Relaxed structures: amorphous SiO2/HfO2 with an oxide layer of 75% Ce and 25% Y

Each slab has the added oxide between SiO2 below and HfO2 above. Learned potentials melted, quenched and relaxed it. DFT then relaxed only its middle, for up to 12 steps.

A slab (Ce6Hf24O111Si24Y2), relaxed in r2SCAN:
167
Lattice="10.5 0 0 0 10.5 0 0 0 29" pbc="T T F"
O 6.755 5.609 5.235
O 3.919 6.022 5.225
O 9.316 6.219 5.242
O 10.026 8.776 5.241
O 8.464 3.611 5.409
O 1.366 6.71 5.408
O 8.96 0.891 5.624
Si 8.218 5.173 5.808
Si 10.4 7.28 5.809
O 2.693 2.35 5.922
Si 5.292 5.45 5.908
O 5.055 3.831 5.976
O 0.951 0.298 6.089
Si 9.948 10.167 6.092
Si 8.991 2.382 6.328
Si 2.692 6.386 6.259
O 4.995 1.237 6.616
Si 4.161 2.634 6.594
O 0.071 2.704 6.601
Si 1.38 1.749 6.687
O 3.12 7.67 7.153
O 5.299 9.043 7.228
O 5.401 6.365 7.275
O 2.547 5.173 7.352
O 8.339 5.241 7.427
O 10.437 7.407 7.44
O 9.418 9.768 7.59
Si 5.199 0.071 7.742
O 8.08 2.36 7.682
Si 4.609 7.704 7.811
O 3.86 3.095 8.116
O 1.715 1.569 8.251
Si 9.597 8.398 8.44
O 6.625 0.3 8.45
O 3.906 0.121 8.721
Si 3.162 4.442 8.68
O 8.208 7.57 8.709
Si 7.172 1.802 8.899
Si 8.342 5.941 8.868
O 6.095 2.981 9.226
Si 2.642 0.884 9.405
O 1.727 4.202 9.43
O 4.741 7.738 9.409
O 4.404 4.968 9.608
O 9.774 5.594 9.553
O 7.151 5.326 9.777
O 10.406 8.526 9.802
Si 5.865 4.336 10.097
O 1.939 10.159 10.185
O 10.006 0.504 10.344
Si 0.612 5.039 10.263
O 7.791 1.665 10.371
O 2.952 2.016 10.56
Si 0.474 9.752 10.698
O 1.501 6.262 10.851
Si 5.044 7.816 11.004
Si 8.801 0.905 11.347
O 10.499 4.078 11.415
O 6.517 7.314 11.502
O 4.837 9.319 11.54
O 5.929 4.214 11.714
O 4.01 6.796 11.722
Si 2.831 2.76 11.997
O 2.944 4.382 11.961
Si 2.657 6.001 11.966
O 8.141 10.145 12.132
O 0.345 9.428 12.251
O 9.427 1.895 12.448
Si 10.455 3.091 12.702
Ce 7.75 6.044 12.665
O 4.024 2.148 12.92
O 1.468 2.433 12.857
O 9.921 6.888 13.008
Ce 5.346 0.081 13.173
O 2.067 6.588 13.339
O 6.828 1.924 13.395
Hf 9.264 9.097 13.468
Hf 5.545 3.543 13.726
O 9.917 3.903 13.96
Si 0.664 6.911 14.076
O 7.858 7.722 14.12
O 6.846 5.032 14.192
O 3.869 4.189 14.652
O 3.783 10.318 14.658
O 0.444 8.409 14.754
O 6.555 10.048 14.784
O 9.266 10.455 14.957
Hf 7.343 1.314 15.293
Y 3.158 1.957 15.259
O 5.416 2.196 15.338
O 0.683 5.867 15.292
O 3.352 7.107 15.765
O 1.622 3.438 15.946
Hf 10.249 4.15 15.95
O 8.835 2.517 16.136
Hf 2.877 5.186 16.107
Y 7.743 7.348 16.298
Hf 0.192 9.794 16.334
O 1.793 0.604 16.502
Ce 3.769 8.948 16.491
O 8.838 5.508 16.816
O 5.865 7.962 17.144
O 9.207 8.661 17.246
O 6.91 1.132 17.295
O 4.242 4.666 17.453
O 1.624 8.768 17.479
O 1.51 5.445 17.717
O 10.148 0.457 17.983
O 10.138 3.635 18.047
O 4.075 0.11 18.09
Hf 8.705 2.045 18.135
O 3.763 7.783 18.654
Ce 1.831 0.643 18.839
O 2.767 2.674 18.795
Hf 8.76 5.204 18.794
O 7.774 7.004 18.833
Hf 5.84 0.576 18.943
O 7.696 3.602 18.866
Ce 1.834 7.142 19.095
Hf 5.692 7.4 19.067
Hf 1.252 3.946 19.303
Hf 4.388 4.028 19.316
O 7.923 0.567 19.389
Ce 8.903 9.229 19.367
O 5.384 2.244 19.825
O 6.043 9.203 19.84
O 0.513 2.088 19.903
O 2.776 5.207 19.855
O 0.033 5.622 19.859
O 5.59 5.56 19.876
O 0.484 9.088 19.878
O 9.417 0.377 21.548
O 9.42 3.878 21.549
O 4.167 0.372 21.55
O 4.17 3.873 21.551
O 4.172 7.378 21.553
O 9.424 7.37 21.551
O 1.442 0.372 21.744
O 6.691 0.373 21.747
O 1.445 3.873 21.746
O 6.695 3.874 21.745
O 1.45 7.372 21.744
O 6.697 7.371 21.746
Hf 0.328 2.123 22.031
Hf 5.577 2.123 22.034
Hf 0.33 5.623 22.035
Hf 5.581 5.622 22.035
Hf 0.33 9.12 22.031
Hf 5.578 9.121 22.035
Hf 2.913 0.371 23.133
Hf 8.162 0.373 23.132
Hf 2.913 3.87 23.134
Hf 8.165 3.873 23.134
Hf 2.916 7.371 23.136
Hf 8.167 7.371 23.135
O 4.204 2.122 23.503
O 9.455 2.125 23.5
O 4.207 5.62 23.504
O 9.458 5.622 23.506
O 4.207 9.123 23.508
O 9.457 9.124 23.499
O 1.764 2.12 23.561
O 7.014 2.124 23.562
O 1.766 5.622 23.564
O 7.018 5.622 23.564
O 1.765 9.12 23.56
O 7.016 9.121 23.561

A slab (Ce6Hf24O111Si24Y2), relaxed in r2SCAN:
167
Lattice="10.5 0 0 0 10.5 0 0 0 29" pbc="T T F"
O 10.09 9.16 5.42
O 9.346 1.275 5.505
O 10.116 6.56 5.49
O 9.196 4.045 5.636
O 2.081 8.043 5.73
Si 0.441 7.893 6.002
O 7.469 5.895 6.17
Si 9.2 10.285 6.196
Si 9.087 5.543 6.281
O 4.703 9.292 6.32
O 7.614 9.796 6.293
Si 9.341 2.633 6.425
O 5.853 1.203 6.487
O 4.55 5.86 6.477
Si 3.198 8.731 6.802
Si 6.062 10.117 6.832
O 5.995 3.833 6.948
Si 6.083 5.442 6.944
O 0.166 2.857 7.327
Si 6.465 2.39 7.43
O 8.076 2.392 7.405
O 2.293 9.936 7.396
O 0.282 7.858 7.643
O 10.027 10.475 7.601
O 1.754 5.787 7.745
Si 3.392 6.002 7.678
O 9.614 5.577 7.858
O 3.493 7.612 7.955
Si 1.002 10.329 8.296
O 6.267 6.156 8.387
O 6.15 9.936 8.448
Si 0.398 6.431 8.454
O 3.85 4.76 8.648
O 1.461 1.271 8.877
O 6.029 2.026 8.947
Si 0.568 2.601 8.869
O 1.715 3.597 9.498
Si 6.244 0.566 9.628
O 8.227 6.802 9.626
O 0.951 9.427 9.692
O 9.776 2.539 9.825
Si 6.635 6.688 9.896
Si 3.201 4.064 9.975
O 0.255 6.556 10.048
O 7.434 3.521 10.254
O 7.678 0.852 10.395
O 4.552 3.282 10.497
O 5.019 0.256 10.59
Si 8.438 2.293 10.694
Si 9.345 7.062 10.742
O 5.912 5.524 10.827
Si 6.009 3.908 10.906
O 6.361 7.952 10.895
O 9.383 8.681 11.083
Si 0.375 9.436 11.227
O 2.863 4.897 11.356
O 0.312 0.522 11.649
O 2.841 1.387 11.626
Si 4.157 0.477 11.934
O 8.806 6.325 12.058
O 8.658 2.518 12.287
O 0.998 3.161 12.263
Si 1.391 1.528 12.371
O 1.004 8.515 12.401
O 3.633 9.512 12.391
O 6.163 3.641 12.502
Si 1.88 4.521 12.602
Ce 7.319 8.242 12.908
O 5.148 1.113 13.032
O 0.821 5.668 12.957
O 7.636 10.149 13.219
O 3.722 6.933 13.293
Y 9.376 4.534 13.351
Ce 4.952 5.142 13.634
Si 3.759 8.508 13.648
Ce 6.99 1.823 13.832
O 1.519 1.169 13.892
O 2.812 4.298 13.931
O 6.662 6.204 14.123
Hf 0.769 7.513 14.181
O 5.25 8.785 14.267
O 9.457 6.592 14.618
O 2.634 8.786 14.796
O 8.183 3.312 14.949
O 5.22 3.308 14.981
O 0.16 3.839 15.059
O 0.037 9.141 15.152
O 7.542 8.556 15.524
Y 1.766 0.239 15.693
O 1.654 6.412 15.69
O 7.419 0.574 15.842
O 4.603 0.781 15.767
Hf 1.886 4.32 15.919
Hf 5.877 9.75 15.903
Si 4.458 2.374 16.07
O 2.846 2.517 16.111
Ce 7.912 6.397 16.173
Hf 9.053 9.784 16.32
O 10.194 1.017 16.383
Hf 9.536 2.936 16.495
O 8.864 4.766 17.324
O 9.275 7.914 17.349
O 6.127 6.272 17.374
O 5.131 2.788 17.49
O 2.883 5.081 17.534
O 0.788 3.602 17.555
Ce 2.413 7.327 17.634
O 5.199 9.15 17.64
O 1.802 9.567 17.723
O 8.606 2.511 18.415
O 8.544 10.073 18.367
O 1.062 6.38 18.893
Hf 1.704 4.528 19.172
O 3.876 6.73 19.211
Hf 8.856 8.204 19.24
O 3.713 0.975 19.284
Hf 8.649 4.414 19.284
O 8.066 6.346 19.33
Hf 5.075 2.535 19.382
Ce 5.742 6.265 19.458
Hf 5.161 9.921 19.464
Hf 1.798 10.418 19.522
O 6.458 1.029 19.625
Hf 8.746 1.012 19.663
O 0.201 1.094 19.672
O 6.745 3.862 19.927
O 3.472 3.687 19.968
O 10.413 3.909 20.038
O 6.829 8.65 19.978
O 0.029 8.903 20.024
O 3.378 9.084 20.043
O 1.671 5.01 21.629
O 5.187 5.007 21.631
O 8.676 5.012 21.632
O 1.677 10.262 21.632
O 5.188 10.257 21.636
O 8.688 10.262 21.634
O 1.677 2.486 21.822
O 5.18 2.481 21.82
O 8.677 2.485 21.824
O 1.682 7.737 21.818
O 5.185 7.734 21.824
O 8.683 7.735 21.829
Hf 3.428 3.6 22.11
Hf 6.929 3.604 22.115
Hf 10.426 3.605 22.113
Hf 3.433 8.853 22.115
Hf 6.936 8.852 22.118
Hf 10.433 8.857 22.116
Hf 1.677 1.02 23.214
Hf 5.181 1.019 23.215
Hf 8.68 1.019 23.215
Hf 1.679 6.27 23.209
Hf 5.182 6.266 23.212
Hf 8.682 6.267 23.216
O 3.429 2.169 23.64
O 6.926 2.17 23.644
O 10.428 2.171 23.642
O 3.429 4.977 23.574
O 6.931 4.977 23.588
O 10.427 4.978 23.584
O 3.43 7.417 23.64
O 6.93 7.419 23.646
O 10.435 7.42 23.642
O 3.43 10.228 23.582
O 6.936 10.229 23.587
O 10.433 10.228 23.589

A slab (Ce6Hf24O111Si24Y2), relaxed in r2SCAN:
167
Lattice="10.5 0 0 0 10.5 0 0 0 29" pbc="T T F"
O 8.869 8.301 5.05
O 10.175 5.834 5.172
O 0.759 0.532 5.308
O 6.502 7.397 5.298
O 6.655 10.052 5.3
O 6.299 2.237 5.437
O 0.396 3.266 5.353
O 8.28 4 5.452
O 0.887 8.255 5.612
Si 10.03 7.358 5.738
Si 7.415 8.677 5.695
Si 9.808 4.388 5.846
O 5.803 4.938 5.849
Si 6.811 3.659 6.043
Si 0.844 1.93 6.158
Si 6.358 0.833 6.282
Si 0.954 9.727 6.293
Si 6.037 6.415 6.493
O 2.39 1.992 6.721
O 4.859 0.7 6.998
O 2.43 9.941 6.962
O 4.779 7.23 7.135
O 7.738 0.859 7.18
O 9.678 7.114 7.301
O 7.6 8.695 7.337
O 10.159 9.803 7.315
Si 3.263 0.778 7.432
O 10.222 1.77 7.358
O 9.866 4.404 7.461
O 6.827 3.411 7.64
O 7.197 6.24 7.651
Si 9.21 0.554 7.827
Si 8.287 7.394 8.07
O 2.878 5.903 8.202
O 4.265 3.652 8.459
Si 3.914 7.117 8.478
O 1.561 3.689 8.675
Si 5.778 4.309 8.806
Si 0.014 4.142 8.899
O 3.069 0.829 9.033
Si 2.933 4.479 8.97
O 5.149 5.98 9.217
O 9.212 0.543 9.432
O 3.287 8.258 9.36
O 8.607 7.446 9.637
O 10.477 5.561 9.673
O 9.722 3.104 9.827
O 6.576 4.121 10.179
Si 9.958 6.863 10.436
O 0.727 7.892 10.436
Si 2.478 0.778 10.538
Si 9.86 1.623 10.492
O 2.893 4.773 10.56
O 0.987 1.394 10.66
Si 2.295 8.249 10.685
O 2.358 9.767 11.14
O 3.576 1.54 11.448
Ce 7.06 5.708 11.628
O 9.032 1.532 11.847
O 2.866 7.154 11.768
O 9.323 6.578 11.873
Si 2.687 5.496 11.981
Si 4.476 1.028 12.734
O 1.235 5.347 12.691
O 4.799 9.966 12.779
O 5.692 6.639 12.852
O 5.877 1.834 12.997
O 3.612 4.596 13.008
O 7.012 4.382 13.167
O 10.085 9.272 13.386
Ce 7.915 2.254 13.541
O 9.788 3.532 13.616
Ce 0.39 7.317 13.745
O 3.534 1.583 13.983
Ce 1.906 3.302 14.078
O 7.835 8.2 14.182
Y 5.531 8.497 14.166
Si 8.911 9.438 14.496
O 8.14 0.342 14.625
Ce 5.154 4.989 14.588
O 9.349 5.99 14.88
Si 9.71 4.391 14.981
O 1.036 1.599 15.137
O 1.75 7.729 15.112
O 4.286 6.886 15.298
O 0.758 4.434 15.472
O 4.106 9.593 15.539
O 6.183 3.054 15.645
O 3.427 3.643 15.782
O 6.722 5.652 15.835
Ce 4.76 1.36 15.909
O 9.598 8.79 15.881
O 8.79 3.598 16.029
Hf 8.036 7.133 16.076
O 6.507 8.455 16.322
Hf 3.262 8.123 16.485
Si 1.489 1.385 16.632
O 3.005 1.022 17.047
Hf 6.736 4.069 17.359
O 0.679 0.344 17.567
O 1.372 2.708 17.606
O 5.338 0.2 17.741
O 8.341 5.503 17.742
O 4.929 5.201 17.786
O 8.43 7.942 17.9
O 1.52 8.085 17.931
O 5.061 2.752 18.023
Hf 3.203 4.024 18.023
Y 10.041 3.972 18.014
O 1.52 5.235 17.957
O 8.372 10.399 17.996
Hf 10.146 9.133 18.067
O 4.424 7.959 18.19
Hf 6.643 9.238 18.152
O 7.881 2.84 18.453
Hf 4.695 1.24 19.371
Hf 8.521 1.265 19.443
Hf 1.402 1.358 19.428
Hf 5.045 6.488 19.386
Hf 1.292 6.598 19.371
Hf 8.376 6.6 19.468
O 10.217 2.448 19.585
O 3.038 2.67 19.555
O 6.645 7.835 19.628
O 10.127 7.793 19.621
O 3.199 5.572 19.824
O 3.094 0.096 19.862
O 6.604 0.306 19.906
O 6.694 5.267 19.853
O 10.128 5.318 19.857
O 10.233 10.43 19.861
O 1.398 1.244 21.533
O 4.902 1.239 21.532
O 8.406 1.243 21.536
O 1.402 6.495 21.545
O 4.904 6.49 21.541
O 8.409 6.492 21.541
O 1.405 3.967 21.741
O 4.901 3.963 21.73
O 8.407 3.966 21.735
O 1.406 9.214 21.733
O 4.907 9.213 21.727
O 8.41 9.215 21.73
Hf 3.155 5.081 22.028
Hf 6.654 5.081 22.022
Hf 10.156 5.084 22.029
Hf 3.156 10.33 22.012
Hf 6.658 10.33 22.016
Hf 10.157 10.334 22.019
Hf 1.403 2.492 23.123
Hf 4.902 2.492 23.118
Hf 8.404 2.495 23.122
Hf 1.407 7.748 23.128
Hf 4.908 7.746 23.122
Hf 8.409 7.746 23.123
O 3.152 1.199 23.483
O 6.653 1.199 23.489
O 10.154 1.202 23.493
O 6.651 3.641 23.545
O 3.156 6.453 23.499
O 6.659 6.45 23.493
O 10.156 6.454 23.503
O 3.159 8.895 23.546
O 6.657 8.893 23.544
O 3.156 3.641 23.555
O 10.153 3.643 23.555
O 10.157 8.897 23.55

A slab (Ce6Hf24O111Si24Y2), relaxed in r2SCAN:
167
Lattice="10.5 0 0 0 10.5 0 0 0 29" pbc="T T F"
O 4.819 0.511 5.042
O 2.461 5.691 5.205
O 5.513 8.206 5.193
O 7.657 6.452 5.347
O 1.726 8.403 5.308
O 7.354 10.024 5.309
O 10.147 10.12 5.282
O 2.208 0.648 5.37
O 3.628 3.132 5.396
O 5.112 5.533 5.382
O 10.402 6.494 5.575
Si 5.764 9.775 5.637
Si 3.611 1.467 5.718
Si 3.704 4.766 5.808
Si 6.106 6.777 5.785
Si 1.471 6.856 5.843
Si 1.202 9.896 5.788
Si 8.765 9.824 6.126
Si 8.962 6.721 6.317
O 8.879 8.307 6.722
O 5.441 9.821 7.244
O 8.666 0.412 7.316
O 3.866 1.414 7.318
O 3.632 4.993 7.429
O 6.324 6.992 7.391
O 1.096 9.805 7.392
O 8.414 3.063 7.463
O 1.766 6.825 7.452
O 8.94 5.704 7.597
Si 5.03 0.634 8.135
Si 7.987 1.631 8.113
O 6.371 1.542 8.185
Si 3.048 6.274 8.273
Si 8.961 4.293 8.393
O 4.09 7.516 8.472
O 0.04 3.918 8.754
Si 5.66 7.349 8.803
O 0.877 1.346 8.861
Si 0.896 10.237 8.921
O 9.958 9.585 9.402
O 6.323 8.642 9.496
O 4.498 0.432 9.61
Si 0.919 2.805 9.576
O 8.455 1.655 9.678
O 7.987 4.479 9.676
O 2.609 5.836 9.739
O 5.881 6.109 9.834
O 2.374 3.231 10.021
O 1.888 9.658 10.109
Si 6.716 4.932 10.586
O 5.625 3.779 10.846
Si 9.551 9.374 10.936
O 0.064 2.493 10.972
Si 6.646 9.053 11.031
Y 5.336 1.618 11.105
Si 9.075 1.74 11.164
O 8.237 8.442 11.191
O 6.812 0.104 11.292
Ce 3.238 4.723 11.397
O 10.107 5.149 11.497
Si 1.827 8.908 11.561
O 9.493 0.265 11.708
O 0.203 8.481 11.719
O 2.689 7.579 11.807
O 7.265 5.471 12.036
O 5.642 8.325 12.044
O 8.511 2.675 12.318
O 3.749 2.541 12.373
Ce 9.236 6.546 12.475
O 1.776 4.319 12.819
Hf 10.46 3.58 12.864
O 2.235 9.821 12.869
O 4.489 5.939 13.182
Ce 4.094 7.921 13.474
O 5.269 1.112 13.685
O 0.514 1.748 13.653
Si 4.179 2.353 13.884
O 9.649 4.957 14.091
O 7.888 7.107 14.105
Y 6.357 5.268 14.155
O 6.612 9.451 14.355
O 4.878 3.612 14.623
Ce 1.389 0.395 14.69
Si 6.034 0.351 14.921
O 3.007 2.045 14.993
Si 7.16 8.12 15.133
O 2.677 7.797 15.256
O 5.765 7.297 15.43
O 7.25 1.214 15.486
O 1.934 5.179 15.82
O 10.066 10.361 15.753
O 4.853 0.06 16
O 7.459 4.588 16.013
O 10.03 2.786 16.061
Si 1.899 6.766 16.226
Hf 3.428 3.751 16.32
O 0.295 7.161 16.346
Ce 9.78 4.857 16.354
O 8.104 8.429 16.368
Hf 8.835 1.346 16.617
O 4.704 5.175 16.945
Hf 9.93 8.845 17.287
O 4.983 2.654 17.42
O 2.155 3.094 17.631
Hf 6.396 4.229 17.629
O 2.533 6.806 17.731
Ce 5.025 7.486 17.777
O 1.174 9.613 17.827
Hf 4.893 0.613 17.934
O 7.679 2.568 17.867
O 6.809 6.226 18.116
O 8.996 0.064 18.201
O 3.875 9.277 18.315
O 6.335 9.775 18.283
O 9.392 5.351 18.357
O 9.155 8.08 19.043
O 3.341 1.112 19.111
O 10.2 2.64 19.158
Hf 1.691 2.563 19.437
Hf 2.26 9.787 19.442
O 4.424 6.488 19.502
Hf 8.117 6.344 19.593
Hf 7.783 9.629 19.604
Hf 8.359 2.618 19.744
Hf 2.529 6.238 19.676
O 7.218 4.335 19.894
O 1.694 4.468 20.144
O 1.163 0.768 20.25
O 7.152 1.008 20.181
O 1.64 7.932 20.174
O 6.864 7.901 20.21
O 2.816 2.665 21.805
O 8.069 2.665 21.823
O 2.811 6.163 21.805
O 8.064 6.169 21.823
O 2.817 9.678 21.806
O 8.072 9.675 21.824
O 0.286 2.665 22.01
O 5.543 2.667 22.015
O 0.283 6.164 22.006
O 5.538 6.169 22.009
O 0.289 9.667 22.011
O 5.544 9.67 22.015
Hf 1.404 0.917 22.292
Hf 6.658 0.918 22.309
Hf 1.4 4.415 22.289
Hf 6.654 4.418 22.305
Hf 1.398 7.916 22.288
Hf 6.653 7.918 22.306
Hf 4.063 2.666 23.396
Hf 9.32 2.663 23.406
Hf 4.062 6.167 23.394
Hf 9.318 6.163 23.405
Hf 4.066 9.67 23.394
Hf 9.323 9.665 23.406
O 2.772 0.922 23.767
O 5.213 0.917 23.828
O 8.027 0.917 23.785
O 10.47 0.914 23.826
O 2.769 4.418 23.762
O 5.209 4.42 23.823
O 8.022 4.416 23.779
O 10.465 4.414 23.824
O 2.769 7.919 23.757
O 5.208 7.917 23.825
O 8.023 7.918 23.779
O 10.466 7.911 23.821

A slab (Ce6Hf24O111Si24Y2), relaxed in r2SCAN:
167
Lattice="10.5 0 0 0 10.5 0 0 0 30" pbc="T T F"
O 3.032 5.545 5.489
O 1.016 7.548 5.523
O 3.666 2.724 5.565
O 10.329 9.98 5.714
O 8.821 7.913 5.79
O 6.169 8.656 5.914
O 4.324 0.111 5.95
O 1.853 0.997 6.097
O 9.912 2.078 6.21
O 6.963 6.157 6.154
Si 2.386 6.914 6.171
O 3.54 8.05 6.151
Si 10.304 8.427 6.192
Si 3.625 4.202 6.255
Si 3.38 1.358 6.417
Si 0.332 0.782 6.532
Si 7.364 7.682 6.457
Si 4.714 9.126 6.495
O 7.902 3.769 6.642
O 5.187 4.408 6.622
O 10.488 4.592 6.934
Si 6.7 4.818 7
Si 9.413 3.357 7.077
O 2.556 3.998 7.478
O 1.871 6.428 7.654
O 10.494 8.426 7.822
Si 1.29 4.928 7.89
O 3.558 1.579 8.024
O 0.295 0.471 8.136
O 7.48 7.823 8.057
O 4.841 9.188 8.096
O 9.469 2.91 8.638
O 6.757 5.049 8.611
Si 10.331 9.633 8.911
O 4.723 3.605 9.238
Si 4.348 2.077 9.298
O 0.902 4.503 9.396
O 8.79 9.61 9.44
O 5.54 0.942 9.497
Si 7.693 8.413 9.527
Si 5.081 9.86 9.531
Si 6.029 4.308 9.916
Si 10.125 3.661 9.965
O 0.862 9.388 10.11
O 6.294 8.967 10.162
O 3.689 9.91 10.366
O 3.377 2.029 10.581
O 8.155 7.29 10.619
O 9.257 4.822 10.749
O 6.816 3.162 10.754
O 0.024 2.495 11.03
O 5.365 5.314 11.019
O 0.275 6.994 10.954
Si 9.34 6.343 11.325
Si 3.304 0.65 11.382
Si 0.812 8.456 11.443
O 1.809 0.74 12.075
O 2.138 8.476 12.299
O 10.027 9.132 12.29
O 7.224 10.461 12.285
Si 0.726 1.967 12.408
O 4.333 0.524 12.605
Ce 6.551 1.863 12.566
Si 5.451 5.063 12.643
O 7.033 5.227 12.937
O 9.077 6.623 12.899
Ce 7.462 8.416 13.082
O 10.157 1.108 13.337
O 1.266 3.18 13.28
O 5.124 3.552 13.254
O 4.644 6.249 13.408
Si 10.068 10.005 13.656
Y 2.92 9.753 13.842
O 7.958 2.97 14.332
O 8.688 9.76 14.434
Ce 8.251 5.208 14.642
O 0.796 9.442 14.561
O 7.029 7.385 14.707
O 6.227 1.028 14.78
O 2.494 1.185 14.946
O 10.422 5.187 15.046
O 4.7 9.235 15.018
Ce 1.394 3.844 15.348
Ce 4.684 6.591 15.549
O 3.472 4.704 15.633
Y 5.242 3.175 15.717
Si 5.527 10.421 15.748
O 6.216 5.093 15.791
Ce 8.499 1.43 15.925
Si 2.896 1.075 16.484
O 2.395 7.795 16.532
O 4.544 0.991 16.581
Hf 0.681 9.13 16.58
O 10.043 0.258 16.69
O 10.009 3.008 16.677
O 6.622 9.788 16.742
O 6.961 2.531 17.047
O 2.474 2.489 17.134
O 2.401 10.253 17.23
O 9.84 7.882 17.266
O 4.982 7.429 17.663
Hf 3.137 8.322 18.282
O 4.754 3.587 18.356
Hf 6.417 8.702 18.447
O 1.254 4.54 18.577
O 8.315 4.588 18.566
Hf 10.034 3.334 18.651
O 1.013 9.187 18.842
O 4.676 9.648 18.762
O 8.167 9.837 18.753
Hf 6.674 3.255 18.939
Hf 2.907 3.256 19.026
Hf 9.589 8.401 19.127
O 8.546 2.113 19.324
O 7.679 7.321 19.303
O 0.795 1.948 19.404
O 2.544 6.966 19.532
O 3.169 1.503 19.928
O 6.202 1.596 20.047
Hf 1.322 0.234 20.218
Hf 8.013 0.514 20.331
Hf 8.302 5.633 20.28
Hf 1.304 5.682 20.295
O 10.087 6.879 20.297
Hf 4.676 0.303 20.376
O 2.76 4.289 20.744
O 6.724 4.403 20.67
O 9.974 4.363 20.671
O 6.454 9.601 20.7
O 9.9 9.942 20.715
O 2.96 9.619 20.774
O 1.213 0.334 22.406
O 4.721 0.335 22.401
O 8.223 0.33 22.41
O 1.21 5.581 22.407
O 4.719 5.58 22.403
O 8.215 5.58 22.406
O 1.214 3.056 22.595
O 4.717 3.059 22.596
O 8.214 3.052 22.596
O 1.218 8.309 22.598
O 4.722 8.31 22.586
O 8.224 8.305 22.598
Hf 2.964 4.177 22.888
Hf 6.468 4.177 22.89
Hf 9.963 4.175 22.888
Hf 2.971 9.428 22.884
Hf 6.474 9.428 22.885
Hf 9.971 9.428 22.896
Hf 1.216 1.592 23.987
Hf 4.718 1.593 23.985
Hf 8.216 1.591 23.991
Hf 1.215 6.842 23.987
Hf 4.718 6.845 23.98
Hf 8.217 6.84 23.988
O 2.972 0.304 24.352
O 6.468 0.304 24.354
O 9.971 0.303 24.367
O 2.965 2.745 24.415
O 6.466 2.746 24.42
O 9.964 2.744 24.416
O 2.966 5.556 24.352
O 6.468 5.555 24.359
O 9.965 5.551 24.359
O 2.971 7.995 24.409
O 6.466 7.996 24.41
O 9.968 7.993 24.423
